LaY2In3Se6 (C2/c)

LaY2In3Se6 was built from YInSe2 (R-3m; itself a constructed crystal) by replacing 33.3% of the Y by La in an ordered pattern, then rearranging the La and Y atoms into a pattern of space group C2/c.

We optimised the atoms and lattice with plane-wave HSE06 in VASP, keeping the symmetry. For comparison we relaxed it with r2SCAN (VASP) and the machine-learned potential PET-OMat-S.

Computing times, on virtual CPUs of a shared Intel Xeon server
Method | k-points | One run
HSE06 (VASP) | 2×2×2 | 31 min on 16 CPUs
r2SCAN (VASP) | 3×2×2 | 7.1 min on 8 CPUs
LMBJ (VASP) | 3×2×2 | 12 min on 4 CPUs
PET-OMat-S | n/a | under 1 s on 1 CPU
One run is the wall time to compute the 24-atom cell from scratch, at fixed geometry with those k-points, plus any analysis of its bands, orbitals and charges, which differs between methods. Semilocal runs correct the energies, forces and stresses of HSE06 (VASP) for a coarse k-mesh, and a single run's time leaves them out.

The HSE06 k-mesh is coarse, which can put its gap about 0.05 eV off.

Monoclinic, C2/c (No. 15), with a = 15.636 Å, b = 12.677 Å, c = 7.289 Å, β = 98.8°
Se 8f (0.1056, 0.0917, 0.129), 8f (0.1026, 0.4182, 0.115), 8f (0.1048, 0.7403, 0.113)
La 4e (0, 0.0864, 3/4)
Y 4e (0, 0.5803, 1/4), 4e (0, 0.2554, 1/4)
In 8f (0.2551, 0.0825, 0.504), 4c (1/4, 1/4, 0)

Band gap (eV): HSE06 gives 1.45, r2SCAN gives 1.14
Formation energy (eV/atom): HSE06 gives −1.497, r2SCAN gives −1.527, PET-OMat-S gives −1.337
Volume per atom (Å³): HSE06 gives 29.74, r2SCAN gives 29.74, PET-OMat-S gives 30.03
Bulk modulus (GPa): PET-OMat-S gives 35
Harmonic-mean hole mass (m_e): r2SCAN gives 0.26

In HSE06 the gap is nearly direct in this ordered cell; the valence edge is mainly Se p and In s; the conduction edge is mainly Y d and La d. PBEsol in the program VASP disagrees on the band gap, giving 0.52 eV. The hybrid LC-ωPBE in the program VASP has no result, as it failed a test of convergence.

At 0 K, PET-OMat-S finds no imaginary vibration in a supercell of 48 atoms.